Relaxed surfaces of Sc2Lu2C3 (I213)

Miller indices refer to the conventional cell with roughly a = 7.4 Å. A slab's termination, or an adsorbate's site, needn't be the most stable one. Unless it was free, the lattice is the bulk crystal's, which may come from another functional.

A (100) slab (18 C, 12 Lu and 12 Sc atoms), relaxed in r2SCAN+rVV10 with the first 16 atoms held:
42
Lattice="7.3988 0 0 0 7.3988 0 0 0 26.3382" pbc="T T F"
C 0.851 0 11.319
C 6.548 3.699 11.319
Lu 1.492 5.191 11.677
Lu 5.907 5.907 11.677
C 3.699 5.549 12.318
Sc 3.368 0.332 12.837
Sc 4.031 3.368 12.837
C 5.549 0.851 13.169
C 1.85 2.848 13.169
Sc 0.332 0.332 13.501
Sc 7.067 3.368 13.501
C 0 5.549 14.02
Lu 2.207 5.191 14.661
Lu 5.191 5.907 14.661
C 2.848 0 15.019
C 4.55 3.699 15.019
Lu 5.348 1.133 7.885
Lu 2.049 2.568 7.885
C 0 1.849 8.691
Sc 6.996 4.019 9.181
Sc 0.402 7.079 9.18
C 3.699 1.851 9.434
C 1.811 4.506 9.401
C 5.587 6.594 9.401
Sc 3.953 4.029 9.899
Sc 3.446 7.071 9.9
C 3.699 1.85 10.915
Lu 5.918 1.507 10.952
Lu 1.481 2.193 10.952
Lu 5.181 1.507 15.386
C 0 1.85 15.424
Lu 2.218 2.193 15.386
Sc 7.145 4.029 16.439
Sc 0.253 7.071 16.438
C 0 1.851 16.904
C 1.888 4.506 16.937
C 5.511 6.594 16.937
Sc 4.102 4.019 17.157
Sc 3.297 7.079 17.158
C 3.7 1.849 17.648
Lu 5.75 1.133 18.453
Lu 1.65 2.568 18.453

A (321) slab (36 C, 24 Lu and 24 Sc atoms), relaxed in r2SCAN+rVV10 with the first 31 atoms held:
84
Lattice="6.4075 0 0 -2.1358 15.9832 0 0 0 26.8357" pbc="T T F"
Sc -0.192 13.598 11.306
C 0.577 1.558 11.575
Sc 1.944 3.366 11.586
C 0.577 8.802 11.723
C -0.577 4.898 11.802
Lu 1.687 10.846 11.763
Sc 4.846 10.846 11.763
C 2.712 6.193 11.99
Lu 5.133 2.744 12.336
Lu 5.133 7.55 12.369
Sc 4.08 15.574 12.397
C 3.695 12.644 12.524
Lu 2.997 0.552 12.56
C 3.695 9.287 12.94
Sc 1.944 7.889 13.283
C 0.577 11.833 13.552
Sc 1.944 13.641 13.563
C 2.712 3.094 13.701
Sc 0.575 5.137 13.74
Lu 3.823 5.137 13.74
C -0.577 15.172 13.78
C 4.848 0.485 13.968
Lu 0.861 1.842 14.347
Lu -1.274 13.019 14.314
Sc -0.192 9.865 14.374
C -0.577 6.936 14.501
Lu 2.997 10.827 14.538
C 5.831 3.579 14.917
Sc 4.08 2.181 15.261
C 2.712 6.125 15.53
Sc 4.08 7.933 15.54
Sc 4.057 14.938 7.724
C 4.416 0.425 7.832
Lu -0.609 6.676 7.854
C 5.309 1.412 7.972
Sc 2.649 5.927 7.953
C 2.896 13.141 7.97
C 4.668 4.711 8.16
Lu 1.051 14.379 8.255
Lu 3.339 2.855 8.356
Sc 2.012 11.208 8.408
C 1.398 7.673 8.633
Lu -1.381 12.059 8.595
Sc -0.13 3.395 8.832
C 1.756 4.438 9.194
Sc -0.125 9.065 9.666
C 4.931 7.306 9.794
C -1.547 14.609 9.804
Lu 1.772 0.609 9.869
C 3.63 10.723 9.867
C 0.516 11.872 9.968
Sc 5.012 0.628 10.061
Lu 3.022 8.454 10.171
Sc 4.138 5.282 10.398
Lu 2.988 13.307 10.409
C 3.64 2.246 10.616
Lu 0.867 6.179 10.56
C 1.477 15.04 10.867
C 2.8 13.244 15.486
Lu 3.654 15.341 15.72
C 1.507 9.519 15.784
Sc 0.447 15.452 15.83
C 4.848 10.663 16.098
Lu 0.891 7.32 16.226
Sc 2.018 4.089 16.293
Lu 0.857 12.047 16.281
Lu 5.129 5.204 16.433
C 1.396 1.246 16.697
C -0.583 13.986 17.143
Sc 3.981 12.461 17.221
C 3.943 3.438 17.349
Sc -0.288 2.819 17.631
C 4.82 7.527 17.662
Sc 2.692 9.685 17.733
C 2.475 15.888 17.707
C 0.641 4.978 17.79
Lu -0.358 9.529 17.811
C 2.08 11.826 18.15
Lu 3.099 1.581 18.287
Lu 2.864 6.31 18.26
Sc 1.345 14.001 18.403
Lu -1.673 15.719 18.386
C 1.41 8.014 18.517
Sc -0.109 6.615 19.051

A (100) slab (30 C, 20 Lu and 20 Sc atoms), relaxed in r2SCAN+rVV10 with the first 26 atoms held:
70
Lattice="7.3988 0 0 0 7.3988 0 0 0 33.737" pbc="T T F"
Sc 0.332 0.332 13.501
Sc 7.067 3.368 13.501
C 0 5.549 14.02
Lu 2.207 5.191 14.661
Lu 5.191 5.907 14.661
C 2.848 0 15.019
C 4.55 3.699 15.019
Lu 5.191 1.492 15.376
Lu 2.207 2.207 15.376
C 0 1.85 16.017
Sc 7.067 4.031 16.537
Sc 0.332 7.067 16.537
C 1.85 4.55 16.868
C 5.549 6.548 16.868
Sc 4.031 4.031 17.2
Sc 3.368 7.067 17.2
C 3.699 1.85 17.72
Lu 5.907 1.492 18.361
Lu 1.492 2.207 18.361
C 0.851 0 18.718
C 6.548 3.699 18.718
Lu 1.492 5.191 19.076
Lu 5.907 5.907 19.076
C 3.699 5.549 19.717
Sc 3.368 0.332 20.236
Sc 4.031 3.368 20.236
Lu 5.337 1.122 7.884
Lu 2.064 2.577 7.885
C 0.001 1.849 8.674
Sc 6.993 4.021 9.145
Sc 0.407 7.076 9.145
C 1.802 4.506 9.365
C 5.597 6.592 9.365
C 3.7 1.85 9.455
Sc 3.939 4.055 9.922
Sc 3.46 7.044 9.922
Lu 5.929 1.522 10.933
C 3.699 1.85 10.943
Lu 1.469 2.177 10.933
C 6.581 3.713 11.284
C 0.818 7.385 11.284
Lu 1.462 5.166 11.65
Lu 5.937 5.932 11.65
C 3.7 5.549 12.099
Sc 3.421 0.363 12.812
Sc 3.978 3.337 12.812
C 5.602 0.813 13.197
C 1.796 2.887 13.197
C 5.496 0.813 20.54
C 1.903 2.887 20.54
Sc 0.279 0.363 20.925
Sc 7.12 3.337 20.925
C 0 5.549 21.638
Lu 2.238 5.166 22.087
Lu 5.161 5.932 22.087
C 4.517 3.713 22.453
C 2.881 7.385 22.453
Lu 5.169 1.522 22.804
C 0 1.85 22.794
Lu 2.23 2.177 22.804
Sc 7.159 4.055 23.815
Sc 0.239 7.044 23.815
C 7.398 1.85 24.282
C 1.897 4.506 24.372
C 5.501 6.592 24.372
Sc 4.105 4.021 24.592
Sc 3.293 7.076 24.592
C 3.699 1.849 25.063
Lu 5.762 1.122 25.853
Lu 1.636 2.577 25.852
